Relaxed structures: amorphous Si22Ge15Te50Se13

A learned potential made each cell by melting and quenching, and DFT then relaxed it at 0 K.

A cell of the glass, with its volume free (15 Ge, 13 Se, 22 Si and 50 Te atoms), relaxed in r2SCAN+rVV10:
100
Lattice="14.9546 0 0 0 14.9546 0 0 0 14.9546" pbc="T T T"
Te 0.702 8.507 0.074
Se 14.542 12.226 0.239
Te 1.844 4.261 0.283
Te 9.77 2.792 0.676
Si 10.71 5.143 0.711
Te 4.536 7.398 0.759
Te 11.295 13.871 0.766
Si 4.413 13.068 0.922
Si 2.073 6.709 1.08
Te 6.929 13.302 1.278
Te 2.779 14.952 1.319
Ge 4.335 4.206 1.733
Si 12.995 12.427 1.943
Te 7.833 9.333 2.036
Te 13.311 2.638 2.167
Te 5.662 1.976 2.468
Te 12.379 10.045 2.506
Te 3.836 11.246 2.578
Te 7.552 5.484 2.931
Ge 6.424 11.34 2.906
Te 11.281 5.953 3.051
Ge 4.409 6.191 3.482
Te 1.68 6.452 3.499
Si 11.921 3.681 3.914
Te 13.793 13.777 3.911
Si 6.645 3.481 4.239
Ge 7.932 7.847 4.192
Te 9.676 12.677 4.309
Te 0.387 2.572 4.44
Te 10.3 1.837 4.562
Te 0.661 9.867 4.562
Si 11.136 10.608 4.637
Te 7.269 11.816 5.34
Te 3.159 0.128 5.362
Si 14.405 11.887 5.453
Te 10.119 8.495 5.599
Ge 13.532 3.992 5.692
Te 4.663 4.074 5.696
Si 8.298 2.754 5.771
Te 13.897 6.554 5.898
Te 5.997 8.143 5.932
Se 12.502 11.006 6.446
Te 4.22 11.271 6.578
Ge 1.355 1.54 6.666
Ge 1.984 9.868 6.837
Te 7.268 0.678 6.913
Te 8.719 4.894 7.033
Ge 6.205 5.745 7.044
Si 2.932 13.365 7.141
Si 0.676 12.783 7.255
Te 2.669 7.376 7.457
Ge 9.345 10.566 8.042
Te 14.541 14.916 7.951
Ge 0.219 6.486 8.136
Te 13.195 3.183 8.157
Te 2.675 2.811 8.733
Te 0.624 10.836 8.834
Se 8.136 8.59 8.934
Ge 0.47 4.207 9.086
Se 10.637 0.076 9.167
Si 8.345 0.152 9.208
Te 7.464 12.614 9.261
Te 3.809 14.101 9.356
Te 5.59 5.75 9.546
Te 13.718 7.726 9.764
Se 4.561 9.809 9.83
Te 11.368 10.842 9.762
Te 7.067 2.208 9.891
Ge 3.617 7.551 10.077
Ge 1.815 0.715 10.343
Si 8.92 8.189 10.998
Se 10.294 6.356 11.224
Si 11.123 0.261 11.427
Te 0.138 4.183 11.662
Si 5.748 9.933 11.734
Si 7.11 11.862 11.683
Si 10.202 9.973 11.765
Te 12.887 13.435 11.791
Se 11.613 2.461 11.947
Ge 14.467 6.84 12.167
Te 7.584 3.542 12.331
Te 3.494 1.708 12.491
Te 1.964 7.885 12.535
Te 6.946 7.88 12.548
Se 5.865 13.629 12.48
Ge 2.835 4.524 12.651
Te 1.936 12.945 12.66
Te 9.163 14.878 12.947
Se 8.951 11.482 13.014
Si 9.637 2.378 13.143
Si 10.942 7.007 13.322
Se 11.747 9.163 13.291
Si 4.227 12.484 13.608
Se 4.618 10.269 13.708
Si 1.984 0.213 13.887
Te 14.646 1.207 14.123
Se 12.441 5.498 14.19
Si 13.352 13.954 14.236
Te 5.575 5.09 14.516
Se 9.259 6.735 14.866

A cell of the glass, with its volume free (15 Ge, 13 Se, 22 Si and 50 Te atoms), relaxed in r2SCAN+rVV10:
100
Lattice="14.9706 0 0 0 14.9706 0 0 0 14.9706" pbc="T T T"
Te 6.399 12.754 0.127
Si 8.708 8.132 0.268
Se 10.052 4.298 0.517
Te 13.464 8.033 0.568
Te 4.849 8.539 0.785
Te 0.869 4.85 0.974
Si 12.157 3.681 1.297
Si 9.75 6.355 1.509
Te 10.997 11.684 1.527
Te 13.896 14.505 1.635
Si 11.862 7.1 2.242
Te 8.022 9.661 2.204
Ge 12.161 1.437 2.363
Te 4.235 0.089 2.642
Se 10.013 0.384 2.611
Te 1.964 11.956 2.861
Te 1.337 7.916 2.954
Ge 13.217 12.183 3.075
Te 12.944 5.056 3.246
Te 4.606 5.612 3.254
Te 8.639 6.002 3.752
Te 2.775 2.084 3.858
Se 11.598 8.635 3.941
Si 9.299 8.418 4.042
Si 2.315 9.844 4.235
Te 6.965 2.389 4.279
Te 4.826 9.56 4.322
Te 7.328 12.918 4.427
Si 3.546 13.353 4.372
Si 2.582 6.323 4.494
Si 10.831 0.015 4.726
Si 4.781 3.496 4.668
Te 12.756 1.606 4.931
Ge 0.2 12.666 4.994
Se 1.256 4.533 5.137
Te 11.435 12.611 5.129
Si 5.17 11.878 5.264
Se 8.626 9.545 5.898
Te 0.837 10.311 6.226
Te 2.157 14.315 6.248
Se 9.431 0.673 6.401
Se 2.826 7.286 6.591
Si 7.85 13.985 6.673
Ge 7.119 3.119 6.947
Se 4.844 4.084 6.855
Si 1.41 5.583 7.187
Te 5.895 0.54 7.44
Te 10.074 6.085 7.542
Si 9.846 8.575 7.613
Te 11.943 10.071 7.744
Te 5.084 11.572 7.729
Te 13.99 5.932 7.894
Ge 2.456 12.197 8.049
Te 8.522 12.405 8.44
Ge 11.334 13.129 8.379
Te 14.321 12.799 8.553
Ge 14.525 1.965 8.697
Te 11.964 1.131 9.041
Se 2.246 4.565 9.038
Ge 0.587 8.318 9.402
Se 8.607 8.855 9.5
Si 8.803 6.536 9.727
Si 0.24 14.846 9.806
Te 6.609 5.338 9.859
Si 0.193 5.046 10.005
Ge 6.182 0.287 10.073
Te 2.679 14.119 10.143
Te 13.052 9.164 10.178
Te 2.667 10.005 10.307
Te 8.571 1.133 10.593
Se 14.361 3.16 10.885
Te 4.67 2.158 11.121
Te 5.754 12.852 11.067
Te 11.038 12.697 11.188
Ge 13.835 11.83 11.255
Ge 12.051 0.131 11.464
Se 9.933 5.872 11.548
Ge 4.108 7.847 11.465
Ge 1.584 12.088 11.614
Te 0.326 6.877 11.714
Ge 8.007 4.311 11.93
Te 6.357 9.189 12.079
Te 14.499 14.721 12.284
Si 8.651 0.527 13.047
Si 4.869 13.64 13.301
Si 4.893 1.053 13.383
Te 10.964 1.562 13.389
Te 10.134 9.271 13.439
Te 8.681 12.989 13.497
Te 2.868 7.932 13.92
Te 6.43 5.304 14.023
Se 13.724 11.32 14.027
Te 2.693 12.57 13.976
Si 6.644 7.778 14.126
Te 3.004 4.812 14.231
Te 13.801 3.675 14.383
Te 7.051 1.715 14.583
Ge 12.221 13.333 14.615
Te 3.014 1.88 14.756
Si 12.057 10.009 14.898

A cell of the glass, with its volume free (15 Ge, 13 Se, 22 Si and 50 Te atoms), relaxed in r2SCAN+rVV10:
100
Lattice="14.9554 0 0 0 14.9554 0 0 0 14.9554" pbc="T T T"
Ge 6.98 3.029 0.212
Te 10.369 3.303 0.197
Te 4.222 2.427 0.585
Te 13.85 10.805 0.615
Ge 12.165 5.19 0.654
Si 11.554 11.86 0.927
Ge 14.494 13.323 0.938
Se 6.789 11.095 0.952
Ge 14.447 4.372 1.197
Te 12.1 14.332 1.207
Se 8.714 14.234 1.567
Ge 1.928 0.887 2.039
Te 7.562 5.172 2.014
Te 0.81 6.372 2.183
Te 11.466 7.138 2.232
Te 4.14 14.011 2.264
Se 14.132 2.397 2.536
Te 2.456 10.146 2.727
Te 10.341 10.824 2.888
Ge 4.635 3.532 3.046
Si 9.295 13.025 3.481
Te 0.367 13.759 3.45
Si 2.575 12.484 3.578
Ge 5.543 6.239 3.702
Se 6.315 1.733 3.76
Te 6.564 8.712 3.821
Si 4.469 0.601 4.321
Te 2.561 2.238 4.423
Si 12.002 6.015 4.408
Te 10.859 3.762 4.53
Si 13.35 3.181 4.603
Ge 4.142 9.239 4.564
Se 14.139 5.345 4.914
Te 13.958 10.362 4.906
Te 7.261 12.697 4.89
Te 10.682 14.418 5.062
Te 2.89 7.011 5.342
Se 11.158 7.617 5.829
Te 6.397 4.632 5.932
Si 3.171 12.697 5.872
Te 14.239 1.61 6.245
Se 4.534 14.477 6.346
Si 8.662 13.993 6.589
Si 12.898 8.863 6.66
Te 4.572 10.752 6.688
Si 14.859 11.424 7.012
Ge 4.625 6.354 7.106
Se 1.299 13.247 7.069
Te 7.747 1.125 7.704
Te 14.719 7.516 7.773
Te 9.419 10.177 7.786
Te 11.748 1.538 8.038
Se 3.389 2.757 8.071
Si 7.345 5.596 8.118
Te 6.449 7.967 8.067
Te 12.89 12.499 8.23
Te 9.767 5.164 8.421
Si 11.866 10.191 8.365
Si 8.643 12.515 8.433
Si 0.698 9.752 8.465
Si 4.145 4.762 8.832
Te 6.246 12.164 9.056
Te 3.07 9.465 9.269
Ge 9.611 0.965 9.61
Se 6.2 4.474 9.784
Te 0.51 1.106 9.926
Si 13.185 2.204 10.017
Te 13.278 4.739 9.987
Si 2.336 2.853 10.123
Te 2.185 5.393 10.337
Te 9.927 13.4 10.381
Ge 14.696 10.143 10.632
Te 12.244 9.209 10.688
Te 9.458 6.54 10.836
Te 3.778 13.252 10.94
Te 8.47 2.306 11.661
Ge 11.402 5.072 11.752
Te 1.723 8.861 11.755
Te 14.549 12.472 11.754
Te 3.737 2.09 12.073
Se 6.531 10.36 12.14
Te 12.423 1.222 12.217
Si 10.657 2.944 12.667
Ge 0.208 6.088 12.731
Si 5.223 12.198 12.721
Ge 1.954 12.785 12.769
Te 6.77 14.094 13.337
Se 6.473 4.753 13.413
Te 12.527 6.712 13.509
Ge 3.343 4.286 13.639
Te 10.155 11.616 13.782
Te 0.474 3.58 13.895
Te 8.836 8.017 14.18
Te 0.99 14.778 14.247
Si 6.779 9.495 14.252
Te 3.486 11.437 14.419
Te 1.471 7.48 14.656
Si 6.956 6.437 14.845
Se 5.215 7.939 14.895
Si 8.138 12.678 14.914

A cell of the glass, with its volume free (15 Ge, 13 Se, 22 Si and 50 Te atoms), relaxed in r2SCAN+rVV10:
100
Lattice="15.0173 0 0 0 15.0173 0 0 0 15.0173" pbc="T T T"
Si 9.164 0.628 0.103
Si 13.736 3.059 0.094
Ge 12.964 5.356 0.173
Ge 5.929 6.213 0.488
Te 8.97 3.121 0.597
Te 1.301 11.389 0.628
Te 8.87 11.749 0.791
Te 1.12 2.855 1.046
Te 11.617 8.721 1.106
Te 4.997 12.901 1.422
Te 12.417 1.561 1.633
Te 2.908 8.463 1.907
Ge 10.945 11.015 2.16
Te 12.884 12.722 2.223
Te 8.852 14.565 2.371
Si 12.622 5.604 2.578
Te 3.65 15.013 2.573
Se 5.839 5.978 2.867
Se 14.831 6.186 2.942
Ge 8.748 2.099 3.068
Si 0.601 4.051 3.28
Si 11.288 7.447 3.259
Si 12.388 3.372 3.395
Si 4.791 7.893 3.492
Te 6.597 9.654 3.575
Ge 5.111 11.785 3.766
Se 9.106 6.985 3.912
Te 6.492 2.745 4.19
Te 2.852 4.191 4.345
Si 5.303 0.532 4.429
Te 2.698 11.363 4.511
Te 14.426 9.481 4.626
Se 14.226 2.967 4.715
Te 10.443 10.821 4.72
Te 10.387 3.151 4.861
Si 12.011 8.826 4.984
Te 6.621 13.504 5.129
Te 4.085 7.668 5.93
Te 14.732 13.545 6.131
Si 9.192 7.12 6.224
Si 2.386 5.828 6.26
Te 3.939 1.039 6.529
Se 0.148 6.306 6.521
Si 14.462 11.07 6.571
Se 7.96 5.29 6.844
Se 11.262 14.53 6.775
Te 11.604 7.3 6.998
Ge 3.047 12.438 6.965
Se 8.134 8.992 7.119
Te 8.019 1.268 7.278
Se 5.176 11.127 7.422
Se 12.557 10.985 7.811
Si 12.853 13.29 7.826
Ge 5.841 0.051 8.034
Te 1.374 10.483 8.123
Si 9.584 14.646 8.346
Se 2.807 5.171 8.429
Te 8.658 12.309 8.517
Si 0.545 5.572 8.644
Si 6.168 12.707 8.676
Si 7.909 5.779 9.111
Te 14.269 3.483 9.22
Si 7.656 8.137 9.198
Se 5.468 8.677 9.609
Te 2.239 14.605 9.638
Te 10.011 4.556 9.808
Ge 0.68 12.469 9.91
Te 14.859 7.479 10.206
Te 13.244 13.77 10.262
Te 10.634 0.547 10.418
Te 5.471 1.281 10.422
Te 6.016 4.855 10.502
Se 5.555 12.413 10.88
Si 4.194 14.201 11.135
Te 9.039 9.08 11.155
Ge 8.229 1.387 11.472
Ge 5.536 7.205 11.489
Si 14.851 3.883 11.643
Te 1.653 10.965 11.805
Te 2.255 3.462 12.065
Si 14.076 6.044 12.13
Te 9.244 3.747 12.344
Te 3.204 7.364 12.674
Te 13.25 2.307 12.761
Ge 7.259 8.324 12.903
Te 11.62 5.996 12.984
Ge 9.999 12.319 13.33
Te 12.302 10.81 13.39
Te 7.334 14.987 13.525
Si 1.722 12.733 13.569
Te 3.678 14.357 13.585
Te 14.771 14.262 13.66
Te 5.781 10.193 14.035
Te 11.178 14.711 13.95
Ge 2.618 4.952 14.29
Te 14.941 6.886 14.356
Te 5.168 3.95 14.557
Te 8.324 6.973 14.851
Ge 4.457 8.129 14.878
Ge 13.888 12.149 14.935

A cell of the glass, with its volume free (15 Ge, 13 Se, 22 Si and 50 Te atoms), relaxed in r2SCAN+rVV10:
100
Lattice="15.2005 0 0 0 15.2005 0 0 0 15.2005" pbc="T T T"
Si 9.525 9.521 0.461
Te 1.019 4.289 0.635
Si 9.535 6.024 0.558
Te 7.025 6.196 0.644
Ge 2.888 9.434 0.582
Te 11.533 11.071 0.915
Si 10.535 13.397 0.948
Te 13.589 7.338 1.154
Te 13.058 3.036 1.282
Se 12.443 14.588 1.547
Se 7.135 12.981 1.901
Te 9.052 1.384 2.126
Se 3.817 12.92 2.303
Te 2.347 7.167 2.44
Te 0.719 0.412 2.489
Si 11.549 1.327 2.461
Si 12.685 5.342 2.453
Ge 7.009 7.919 2.579
Te 5.251 9.812 2.584
Te 0.607 11.306 2.604
Si 9.003 14.088 2.561
Se 9.079 9.149 2.665
Ge 0.408 3.005 3.004
Te 10.235 5.512 2.958
Si 15.146 7.466 3.137
Si 5.621 13.563 3.542
Te 5.794 0.87 3.692
Te 3.112 3.691 4.06
Ge 2.262 12.728 4.106
Ge 3.098 9.043 4.499
Te 14.72 9.605 4.475
Te 14.077 5.645 4.579
Te 6.503 6.329 4.727
Ge 1.81 15.09 4.746
Te 12.165 1.624 4.904
Si 3.703 1.425 4.96
Te 13.038 12.785 4.96
Te 9.12 13.655 5.02
Te 7.217 10.272 5.42
Si 5.638 12.4 5.683
Si 11.397 14.558 5.655
Ge 9.434 3.902 5.93
Ge 5.217 8.44 5.887
Te 3.301 11.518 6.206
Te 8.527 6.395 6.717
Te 1.876 7.267 6.688
Ge 3.221 4.523 6.808
Te 12.324 8.283 7.045
Te 0.759 14.845 7.123
Te 4.442 1.747 7.357
Si 12.603 12.248 7.394
Se 1.05 3.463 7.471
Te 6.399 13.641 7.639
Te 8.269 2.038 7.651
Te 11.491 4.232 7.791
Ge 11.08 10.421 7.879
Te 8.461 10.262 7.987
Si 2.048 1.553 8.167
Te 11.412 14.366 8.159
Te 5.541 8.108 8.458
Te 14.683 11.715 8.608
Ge 10.693 6.711 8.694
Ge 14.652 8.973 8.703
Si 3.106 7.598 8.854
Te 14.585 5.736 9.1
Si 9.634 3.236 9.287
Te 3.901 13.462 9.436
Te 3.527 5.481 10.147
Te 2.063 9.468 10.272
Si 2.342 1.099 10.518
Ge 12.536 6.619 10.475
Te 10.901 10.402 10.52
Te 8.649 5.18 10.664
Se 4.571 1.597 10.907
Se 7.595 13.946 10.872
Ge 1.08 5.195 10.983
Te 10.512 1.823 11.18
Te 13.237 9.064 11.193
Si 5.579 12.855 11.286
Te 1.624 14.058 11.259
Se 5.528 10.606 11.477
Te 0.754 2.68 11.925
Si 10.282 4.092 12.267
Te 12.464 5.242 12.661
Si 2.067 8.609 12.696
Te 0.475 6.678 13.013
Si 7.389 14.524 13.081
Si 4.651 1.955 13.151
Se 5.317 13.594 13.48
Se 4.108 4.145 13.6
Te 9.732 13.766 13.746
Te 7.041 1.699 13.807
Te 4.251 7.932 13.775
Te 7.968 10.044 13.792
Se 1.101 10.147 14.002
Ge 5.332 10.628 13.983
Si 2.232 2.984 14.168
Se 3.081 0.904 14.477
Te 9.727 3.761 14.685
Se 10.622 7.69 14.657

A cell of the glass, with its volume free (15 Ge, 13 Se, 22 Si and 50 Te atoms), relaxed in r2SCAN+rVV10:
100
Lattice="14.9911 0 0 0 14.9911 0 0 0 14.9911" pbc="T T T"
Te 3.813 11.587 0.154
Te 2.669 7.436 0.265
Te 12.032 0.871 0.577
Te 13.989 10.004 0.596
Te 9.01 7.399 0.767
Si 6.93 14.032 1.072
Ge 10.202 14.216 1.373
Si 3.576 9.465 1.499
Te 9.993 9.981 1.585
Si 13.676 12.44 1.602
Te 3.159 3.577 1.768
Si 5.779 8.88 1.878
Ge 5.34 12.542 2.088
Si 12.196 9.045 2.241
Si 3.515 6.021 2.265
Se 12.139 6.739 2.273
Ge 0.634 8.1 2.544
Te 8.272 0.274 2.834
Te 5.921 6.536 2.798
Te 11.47 12.483 2.873
Te 0.617 13.233 2.908
Se 9.397 4.615 3.184
Se 2.389 9.629 3.417
Te 3.829 14.242 3.5
Te 6.387 10.659 3.573
Si 1.916 3.646 3.977
Te 14.744 2.475 4.096
Si 10.726 6.258 4.075
Te 13.775 9.721 4.225
Te 2.031 6.226 4.345
Ge 5.36 1.137 4.868
Se 9.483 7.978 4.892
Se 10.96 1.396 4.961
Si 9.986 3.478 5.078
Ge 0.274 12.09 5.43
Te 3.283 2.646 5.87
Ge 4.563 12.841 5.879
Te 11.731 5.027 6.015
Se 10.594 10.911 6.034
Te 13.26 13.798 6.134
Ge 0.689 1.231 6.418
Te 7.966 2.963 6.476
Si 13.185 8.633 6.508
Se 8.818 13.757 6.502
Si 9.479 0.957 6.666
Si 10.824 8.711 6.652
Te 14.513 6.601 7.13
Te 6.564 10.786 7.249
Te 5.367 0.009 7.416
Si 12.15 11.952 7.38
Te 2.267 12.849 7.357
Te 6.129 6.77 7.561
Te 2.784 9.269 7.709
Te 14.043 2.824 7.908
Te 13.966 10.364 8.148
Se 2.424 5.159 8.224
Si 5.244 8.978 8.363
Si 1.557 7.24 8.547
Ge 2.606 0.304 8.609
Si 9.432 13.804 8.73
Se 10.316 0.928 8.794
Te 10.055 7.926 8.881
Si 4.541 5.469 9.028
Ge 5.384 12.256 9.346
Se 11.07 12.335 9.36
Te 5.553 3.236 9.526
Ge 8.345 10.329 9.852
Te 14.793 14.477 9.888
Si 14.314 1.945 10.246
Te 12.559 5.376 10.436
Te 7.731 13.191 10.517
Ge 11.803 9.242 10.739
Te 5.694 9.775 10.754
Te 0.956 7.674 10.954
Se 4.551 6.464 11.095
Te 3.612 14.593 11.115
Te 1.213 3.106 11.496
Si 6.054 4.77 11.481
Te 8.123 1.598 11.564
Se 12.418 1.627 11.551
Ge 14.888 5.365 11.632
Se 8.204 5.604 11.584
Ge 1.269 13.868 11.987
Si 11.666 3.731 12.091
Te 1.062 11.278 12.107
Te 9.717 10.128 12.343
Si 9.28 3.713 12.382
Ge 13.487 10.594 12.603
Te 10.981 7.655 12.661
Te 12.281 12.952 12.884
Te 5.058 3.959 13.601
Ge 6.902 2.146 13.821
Te 14.469 6.024 14.124
Te 0.759 0.068 14.268
Te 12.344 4.28 14.489
Te 8.701 13.122 14.536
Te 6.959 8.87 14.652
Si 13.526 13.959 14.78
Te 5.263 0.453 14.861
Te 8.959 3.392 14.889
